Relaxed crystal structures

Ba8In6O17 (C2/m), relaxed in r2SCAN:
{"group": "C2/m", "cell": {"a": 6.122, "b": 29.406, "c": 6.107, "beta": 90.07}, "sites": [["Ba", "8j", 0.2429, 0.2055, 0.7654], ["Ba", "8j", 0.2431, 0.4316, 0.2573], ["In", "4i", 0.2368, 0, 0.2361], ["In", "8j", 0.229, 0.3598, 0.726], ["O", "2a", 0, 0, 0], ["O", "2b", 0, 0.5, 0], ["O", "2c", 0, 0, 0.5], ["O", "4g", 0, 0.3629, 0], ["O", "4h", 0, 0.1339, 0.5], ["O", "4h", 0, 0.3415, 0.5], ["O", "8j", 0.1841, 0.2074, 0.1946], ["O", "8j", 0.189, 0.432, 0.6927]]}

BaYbInF7 (P2/c), relaxed in r2SCAN:
{"group": "P2/n", "cell": {"a": 5.608, "b": 5.491, "c": 19.149, "beta": 90.94}, "sites": [["Yb", "2f", 0.75, 0.4408, 0.25], ["Yb", "2e", 0.25, 0.9522, 0.25], ["Ba", "4g", 0.7681, 0.9664, 0.078], ["In", "4g", 0.2989, 0.4999, 0.1046], ["F", "4g", 0.4402, 0.2353, 0.1777], ["F", "4g", 0.0404, 0.6524, 0.1749], ["F", "4g", 0.5226, 0.7224, 0.1858], ["F", "4g", 0.9532, 0.1533, 0.1901], ["F", "4g", 0.296, 0.8463, 0.0576], ["F", "4g", 0.6423, 0.4561, 0.0681], ["F", "4g", 0.1058, 0.2779, 0.0381]]}

Ba3In2F12 (P4/mbm), relaxed in r2SCAN:
{"group": "P4/mbm", "cell": {"a": 9.546, "c": 5.646}, "sites": [["Ba", "2a", 0, 0, 0], ["Ba", "4h", 0.3202, 0.8202, 0.5], ["In", "4g", 0.1329, 0.6329, 0], ["F", "4g", 0.2934, 0.7934, 0], ["F", "4f", 0, 0.5, 0.2222], ["F", "16l", 0.0564, 0.7736, 0.258]]}

Ba6In4NOF25 (Pm), relaxed in r2SCAN:
{"group": "Pm", "cell": {"a": 9.675, "b": 5.764, "c": 9.735, "beta": 91.44}, "sites": [["Ba", "1a", 0, 0, 0], ["Ba", "1a", 0.1075, 0, 0.5558], ["Ba", "1a", 0.4306, 0, 0.1373], ["Ba", "1a", 0.582, 0, 0.68], ["Ba", "1b", 0.2852, 0.5, 0.8733], ["Ba", "1b", 0.7451, 0.5, 0.3771], ["In", "1b", 0.1158, 0.5, 0.2454], ["In", "1b", 0.3956, 0.5, 0.4869], ["In", "1b", 0.6577, 0.5, 0.986], ["In", "1b", 0.9035, 0.5, 0.7174], ["N", "1a", 0.8219, 0, 0.2593], ["O", "1a", 0.7589, 0, 0.3516], ["F", "1a", 0.2715, 0, 0.9057], ["F", "1b", 0.0484, 0.5, 0.554], ["F", "1b", 0.4752, 0.5, 0.1149], ["F", "1b", 0.5782, 0.5, 0.6193], ["F", "1b", 0.9663, 0.5, 0.0786], ["F", "2c", 0.0521, 0.2585, 0.7885], ["F", "2c", 0.2017, 0.2615, 0.1103], ["F", "2c", 0.2492, 0.2819, 0.3737], ["F", "2c", 0.3364, 0.2539, 0.6345], ["F", "2c", 0.5233, 0.2465, 0.3936], ["F", "2c", 0.5238, 0.2513, 0.8976], ["F", "2c", 0.7103, 0.2494, 0.1371], ["F", "2c", 0.7896, 0.282, 0.8607], ["F", "2c", 0.8195, 0.2383, 0.5876], ["F", "2c", 0.9772, 0.2447, 0.3189]]}

Ba6In4NHOF24 (P1), relaxed in r2SCAN:
{"group": "P1", "cell": {"a": 9.671, "b": 9.675, "c": 5.763, "alpha": 90.88, "beta": 90.01, "gamma": 90.57}, "sites": [["Ba", "1a", 0, 0, 0], ["Ba", "1a", 0.5205, 0.5097, -0.0096], ["Ba", "1a", 0.3401, 0.8296, 0.494], ["Ba", "1a", 0.683, 0.199, 0.4906], ["Ba", "1a", 0.1973, 0.3446, 0.4853], ["Ba", "1a", 0.8361, 0.6902, 0.492], ["In", "1a", 0.161, 0.6368, -0.0038], ["In", "1a", 0.8813, 0.3843, -0.0087], ["In", "1a", 0.3732, 0.1473, -0.0056], ["In", "1a", 0.6341, 0.884, -0.0052], ["F", "1a", 0.328, 0.7883, 0.0029], ["F", "1a", 0.7048, 0.248, -0.006], ["F", "1a", 0.2186, 0.3059, -0.0026], ["F", "1a", 0.8163, 0.7514, -0.0225], ["F", "1a", 0.0205, 0.5137, 0.2119], ["F", "1a", 0.0204, 0.5078, 0.7765], ["F", "1a", 0.504, 0.0158, 0.2135], ["F", "1a", 0.4947, 0.0088, 0.777], ["F", "1a", 0.0848, 0.7788, 0.2423], ["F", "1a", 0.0952, 0.7693, 0.7405], ["F", "1a", 0.9465, 0.2499, 0.249], ["F", "1a", 0.9506, 0.238, 0.7451], ["F", "1a", 0.2409, 0.0696, 0.2515], ["F", "1a", 0.2308, 0.0629, 0.7501], ["F", "1a", 0.7672, 0.9729, 0.2477], ["F", "1a", 0.7578, 0.987, 0.7558], ["F", "1a", 0.4525, 0.2895, 0.2491], ["F", "1a", 0.4496, 0.2829, 0.7356], ["F", "1a", 0.5787, 0.7387, 0.249], ["F", "1a", 0.5748, 0.7374, 0.7358], ["F", "1a", 0.2962, 0.5621, 0.2546], ["F", "1a", 0.2968, 0.5578, 0.7381], ["F", "1a", 0.7469, 0.4757, 0.2418], ["F", "1a", 0.7476, 0.4669, 0.7331], ["H", "1a", 0.0682, 0.1036, 0.5696], ["N", "1a", 0.0201, 0.0365, 0.4516], ["O", "1a", 0.9673, 0.9432, 0.5547]]}

Ba5YbIn4F24 (P4/m), relaxed in r2SCAN:
{"group": "P4/m", "cell": {"a": 9.367, "c": 5.65}, "sites": [["Yb", "1a", 0, 0, 0], ["Ba", "1c", 0.5, 0.5, 0], ["Ba", "4k", 0.319, 0.8222, 0.5], ["In", "4j", 0.1315, 0.6387, 0], ["F", "4j", 0.3024, 0.7952, 0], ["F", "4i", 0, 0.5, 0.2256], ["F", "8l", 0.0519, 0.7938, 0.2424], ["F", "8l", 0.2729, 0.5623, 0.2632]]}

Li6Ba6In6NHOF36 (P1), relaxed in r2SCAN:
{"group": "P1", "cell": {"a": 5.83, "b": 17.444, "c": 8.107, "alpha": 89.89, "beta": 90.44, "gamma": 90.38}, "sites": [["Ba", "1a", 0, 0.1667, 0.25], ["Ba", "1a", -0.0003, 0.5067, 0.2515], ["Ba", "1a", -0.0004, 0.8368, 0.2504], ["Ba", "1a", 0.5023, 0.0018, 0.7496], ["Ba", "1a", 0.5174, 0.3351, 0.7563], ["Ba", "1a", 0.4998, 0.6723, 0.7506], ["In", "1a", 0.003, 0.0021, -0.0019], ["In", "1a", 0.0263, 0.3368, 0.0031], ["In", "1a", 0.0014, 0.6714, -0.0006], ["In", "1a", 0.5009, 0.1688, 0.5011], ["In", "1a", 0.5009, 0.5047, 0.5044], ["In", "1a", 0.5008, 0.8369, 0.4983], ["Li", "1a", 0.0004, 0.0024, 0.4992], ["Li", "1a", 0.0186, 0.3372, 0.5113], ["Li", "1a", -0.0016, 0.6708, 0.4998], ["Li", "1a", 0.5002, 0.1668, -0.0034], ["Li", "1a", 0.5007, 0.5066, -0.0037], ["Li", "1a", 0.4983, 0.8368, -0.0005], ["F", "1a", 0.0205, 0.0047, 0.253], ["F", "1a", -0.0255, 0.0011, 0.7441], ["F", "1a", 0.0007, 0.3436, 0.2606], ["F", "1a", -0.0283, 0.333, 0.7491], ["F", "1a", 0.0188, 0.6769, 0.254], ["F", "1a", -0.0251, 0.6674, 0.7453], ["F", "1a", 0.4711, 0.1699, 0.2454], ["F", "1a", 0.5345, 0.1686, 0.7545], ["F", "1a", 0.4734, 0.4982, 0.2485], ["F", "1a", 0.5329, 0.5161, 0.7566], ["F", "1a", 0.4766, 0.8344, 0.2443], ["F", "1a", 0.5183, 0.8406, 0.7529], ["F", "1a", 0.2648, 0.0822, -0.0148], ["F", "1a", 0.7559, 0.0868, 0.0101], ["F", "1a", 0.2379, 0.2424, 0.9667], ["F", "1a", 0.7707, 0.2517, 1.0214], ["F", "1a", 0.2496, 0.4278, 0.9561], ["F", "1a", 0.7717, 0.4217, 1.0085], ["F", "1a", 0.2555, 0.5892, -0.0011], ["F", "1a", 0.7523, 0.5869, 0.0219], ["F", "1a", 0.2553, 0.7543, -0.0172], ["F", "1a", 0.7503, 0.755, 0.0034], ["F", "1a", 0.2507, 0.9178, -0.0081], ["F", "1a", 0.7492, 0.9187, 0.0122], ["F", "1a", 0.2541, 0.0831, 0.5128], ["F", "1a", 0.7535, 0.0859, 0.4866], ["F", "1a", 0.2443, 0.2498, 0.5173], ["F", "1a", 0.7553, 0.2521, 0.4842], ["F", "1a", 0.2498, 0.4219, 0.5352], ["F", "1a", 0.7555, 0.4223, 0.5009], ["F", "1a", 0.2513, 0.589, 0.5029], ["F", "1a", 0.755, 0.5877, 0.4778], ["F", "1a", 0.2495, 0.7528, 0.5144], ["F", "1a", 0.7517, 0.7535, 0.4947], ["F", "1a", 0.2499, 0.9204, 0.5051], ["F", "1a", 0.7553, 0.9199, 0.4843], ["N", "1a", 0.4955, 0.3401, 0.2804], ["O", "1a", 0.4241, 0.3359, 0.141], ["H", "1a", 0.675, 0.3409, 0.2769]]}

Ba4Ca2In4NOF25 (Pm), relaxed in r2SCAN:
{"group": "Pm", "cell": {"a": 9.333, "b": 5.789, "c": 9.364, "beta": 90.48}, "sites": [["Ba", "1a", 0, 0, 0], ["Ba", "1a", 0.1145, 0, 0.5588], ["Ba", "1a", 0.4292, 0, 0.1398], ["Ba", "1a", 0.5807, 0, 0.6863], ["Ca", "1b", 0.2824, 0.5, 0.8636], ["Ca", "1b", 0.7548, 0.5, 0.372], ["In", "1b", 0.1232, 0.5, 0.2389], ["In", "1b", 0.4092, 0.5, 0.4892], ["In", "1b", 0.6504, 0.5, 0.9936], ["In", "1b", 0.9043, 0.5, 0.7117], ["N", "1a", 0.8209, 0, 0.2698], ["O", "1a", 0.7587, 0, 0.3677], ["F", "1a", 0.2668, 0, 0.8863], ["F", "1b", 0.068, 0.5, 0.5487], ["F", "1b", 0.474, 0.5, 0.142], ["F", "1b", 0.5845, 0.5, 0.642], ["F", "1b", 0.9634, 0.5, 0.0709], ["F", "2c", 0.0602, 0.2722, 0.791], ["F", "2c", 0.2089, 0.2741, 0.0883], ["F", "2c", 0.2677, 0.277, 0.3632], ["F", "2c", 0.3363, 0.2648, 0.6434], ["F", "2c", 0.5548, 0.2582, 0.4041], ["F", "2c", 0.5018, 0.2653, 0.9063], ["F", "2c", 0.7142, 0.2609, 0.1512], ["F", "2c", 0.7813, 0.2778, 0.857], ["F", "2c", 0.823, 0.253, 0.5685], ["F", "2c", 0.9766, 0.2576, 0.3193]]}

Ba6In4NOClF24 (Pm), relaxed in r2SCAN:
{"group": "Pm", "cell": {"a": 9.71, "b": 5.884, "c": 9.745, "beta": 90.52}, "sites": [["Ba", "1a", 0, 0, 0], ["Ba", "1a", 0.1288, 0, 0.5569], ["Ba", "1a", 0.4484, 0, 0.1607], ["Ba", "1a", 0.5952, 0, 0.6866], ["Ba", "1b", 0.3063, 0.5, 0.8656], ["Ba", "1b", 0.7719, 0.5, 0.3808], ["In", "1b", 0.1342, 0.5, 0.2384], ["In", "1b", 0.4183, 0.5, 0.474], ["In", "1b", 0.6771, 0.5, 0.9969], ["In", "1b", 0.9178, 0.5, 0.7191], ["N", "1a", 0.8428, 0, 0.2683], ["O", "1a", 0.7811, 0, 0.3619], ["Cl", "1a", 0.3011, 0, 0.8664], ["F", "1b", 0.0598, 0.5, 0.5512], ["F", "1b", 0.4944, 0.5, 0.1259], ["F", "1b", 0.5939, 0.5, 0.6111], ["F", "1b", 0.976, 0.5, 0.0854], ["F", "2c", 0.0635, 0.2625, 0.7879], ["F", "2c", 0.2136, 0.2605, 0.1008], ["F", "2c", 0.273, 0.2851, 0.3602], ["F", "2c", 0.3543, 0.2601, 0.6183], ["F", "2c", 0.5474, 0.2456, 0.3872], ["F", "2c", 0.5475, 0.2614, 0.9031], ["F", "2c", 0.7304, 0.2469, 0.1437], ["F", "2c", 0.8081, 0.286, 0.8674], ["F", "2c", 0.8331, 0.2398, 0.5926], ["F", "2c", 0.9998, 0.244, 0.3197]]}

RaBa4SrIn4NOF25 (Pm), relaxed in r2SCAN:
{"group": "Pm", "cell": {"a": 9.582, "b": 5.819, "c": 9.642, "beta": 91.6}, "sites": [["Ba", "1a", 0, 0, 0], ["Ba", "1a", 0.1039, 0, 0.5596], ["Ba", "1a", 0.4256, 0, 0.1344], ["Ba", "1a", 0.5752, 0, 0.6827], ["Sr", "1b", 0.2813, 0.5, 0.8726], ["Ra", "1b", 0.7452, 0.5, 0.3763], ["In", "1b", 0.1155, 0.5, 0.2434], ["In", "1b", 0.3915, 0.5, 0.494], ["In", "1b", 0.6495, 0.5, 0.9859], ["In", "1b", 0.901, 0.5, 0.7212], ["N", "1a", 0.8194, 0, 0.2557], ["O", "1a", 0.7578, 0, 0.3501], ["F", "1a", 0.2664, 0, 0.9038], ["F", "1b", 0.0406, 0.5, 0.5504], ["F", "1b", 0.4732, 0.5, 0.1236], ["F", "1b", 0.576, 0.5, 0.6289], ["F", "1b", 0.957, 0.5, 0.0828], ["F", "2c", 0.0558, 0.2695, 0.794], ["F", "2c", 0.2018, 0.2716, 0.1016], ["F", "2c", 0.2477, 0.2832, 0.3742], ["F", "2c", 0.3273, 0.2624, 0.6445], ["F", "2c", 0.5185, 0.2407, 0.4063], ["F", "2c", 0.5083, 0.2602, 0.8979], ["F", "2c", 0.7026, 0.2418, 0.1331], ["F", "2c", 0.7833, 0.2828, 0.8625], ["F", "2c", 0.8201, 0.232, 0.594], ["F", "2c", 0.9806, 0.2361, 0.3145]]}

RaBa4CaIn4NOF25 (Pm), relaxed in r2SCAN:
{"group": "Pm", "cell": {"a": 9.41, "b": 5.901, "c": 9.462, "beta": 90.7}, "sites": [["Ba", "1a", 0, 0, 0], ["Ba", "1a", 0.1044, 0, 0.5624], ["Ba", "1a", 0.4214, 0, 0.1398], ["Ba", "1a", 0.5701, 0, 0.6911], ["Ca", "1b", 0.2726, 0.5, 0.8638], ["Ra", "1b", 0.7502, 0.5, 0.37], ["In", "1b", 0.1203, 0.5, 0.2413], ["In", "1b", 0.3966, 0.5, 0.4969], ["In", "1b", 0.642, 0.5, 0.9925], ["In", "1b", 0.8962, 0.5, 0.7191], ["N", "1a", 0.8191, 0, 0.2597], ["O", "1a", 0.7575, 0, 0.3574], ["F", "1a", 0.2582, 0, 0.8931], ["F", "1b", 0.042, 0.5, 0.5442], ["F", "1b", 0.4869, 0.5, 0.1585], ["F", "1b", 0.5796, 0.5, 0.6396], ["F", "1b", 0.9508, 0.5, 0.0886], ["F", "2c", 0.0555, 0.2794, 0.7959], ["F", "2c", 0.2059, 0.2817, 0.0895], ["F", "2c", 0.2568, 0.2842, 0.3695], ["F", "2c", 0.3232, 0.2715, 0.6511], ["F", "2c", 0.5261, 0.2341, 0.4205], ["F", "2c", 0.4892, 0.2731, 0.9098], ["F", "2c", 0.7029, 0.232, 0.1312], ["F", "2c", 0.7738, 0.2843, 0.8615], ["F", "2c", 0.823, 0.2288, 0.592], ["F", "2c", 0.9882, 0.2304, 0.3123]]}
